Relaxed structures: F-43m NbFeSb(110) on Fm-3m ZrO2(110)

3 cells of NbFeSb(110) on 4 of ZrO2(110), with [1-1-2] along [1-10]; the film is strained by −0.7% and −0.7% in the plane and +0.7% along its normal. The learned potential PET-MAD placed the film on the substrate, for up to three pairs of terminations. DFT then relaxed up to 6 Å on each side of the interface, with the rest of the substrate held and the rest of the film rigid, and the same atoms of each slab alone.

The strained slab of F-43m NbFeSb(110) alone (33 Fe, 33 Nb and 33 Sb atoms), relaxed in r2SCAN+rVV10:
99
Lattice="7.1852 0 0 0 10.1614 0 0 0 34.56" pbc="T T F"
Sb 0.004 2.393 6.584
Sb 2.399 5.78 6.584
Sb 4.795 9.167 6.584
Nb 2.347 0.743 6.9
Fe 4.706 1.61 6.929
Nb 4.742 4.13 6.9
Fe 7.101 4.997 6.929
Nb 7.137 7.518 6.9
Fe 2.311 8.384 6.929
Nb 5.879 0.777 8.794
Fe 1.152 1.578 8.827
Nb 1.089 4.164 8.794
Fe 3.547 4.965 8.827
Nb 3.484 7.551 8.794
Fe 5.942 8.352 8.827
Sb 3.501 2.462 8.935
Sb 5.896 5.85 8.935
Sb 1.105 9.237 8.935
Sb 7.131 2.432 10.946
Sb 2.341 5.819 10.946
Sb 4.736 9.206 10.946
Nb 2.338 0.744 10.996
Fe 4.716 1.598 10.987
Nb 4.733 4.131 10.996
Fe 7.111 4.985 10.987
Nb 7.128 7.518 10.996
Fe 2.321 8.373 10.987
Nb 5.921 0.749 13.074
Fe 1.128 1.597 13.074
Sb 3.531 2.439 13.075
Nb 1.13 4.136 13.074
Fe 3.523 4.984 13.074
Sb 5.926 5.826 13.075
Nb 3.526 7.524 13.074
Fe 5.918 8.371 13.074
Sb 1.136 9.214 13.075
Nb 2.328 0.749 15.177
Fe 4.72 1.597 15.178
Sb 7.124 2.439 15.178
Nb 4.723 4.136 15.177
Fe 7.115 4.984 15.178
Sb 2.333 5.826 15.178
Nb 7.118 7.524 15.177
Fe 2.325 8.371 15.178
Sb 4.729 9.214 15.178
Nb 5.921 0.749 17.281
Fe 1.128 1.597 17.281
Sb 3.531 2.439 17.282
Nb 1.13 4.136 17.281
Fe 3.523 4.984 17.281
Sb 5.926 5.826 17.282
Nb 3.526 7.524 17.281
Fe 5.918 8.371 17.281
Sb 1.136 9.214 17.282
Nb 2.328 0.749 19.384
Fe 4.72 1.597 19.385
Sb 7.124 2.439 19.386
Nb 4.723 4.136 19.384
Fe 7.115 4.984 19.385
Sb 2.333 5.826 19.386
Nb 7.118 7.524 19.384
Fe 2.325 8.371 19.385
Sb 4.729 9.214 19.386
Nb 5.921 0.749 21.488
Fe 1.128 1.597 21.488
Sb 3.531 2.439 21.489
Nb 1.13 4.136 21.488
Fe 3.523 4.984 21.488
Sb 5.926 5.826 21.489
Nb 3.526 7.524 21.488
Fe 5.918 8.371 21.488
Sb 1.136 9.214 21.489
Nb 2.339 0.743 23.562
Fe 4.729 1.589 23.556
Sb 7.133 2.43 23.621
Nb 4.734 4.13 23.562
Fe 7.124 4.976 23.556
Sb 2.342 5.818 23.621
Nb 7.129 7.517 23.562
Fe 2.334 8.363 23.556
Sb 4.737 9.205 23.621
Sb 3.53 2.438 25.631
Sb 5.925 5.825 25.631
Sb 1.135 9.212 25.631
Fe 1.169 1.566 25.701
Fe 3.564 4.953 25.701
Fe 5.959 8.341 25.701
Nb 5.926 0.745 25.767
Nb 1.136 4.132 25.767
Nb 3.531 7.519 25.767
Fe 4.718 1.595 27.62
Fe 7.113 4.983 27.62
Fe 2.323 8.37 27.62
Nb 2.373 0.716 27.683
Nb 4.768 4.104 27.683
Nb 7.163 7.491 27.683
Sb 7.184 2.389 27.977
Sb 2.394 5.776 27.977
Sb 4.789 9.163 27.977
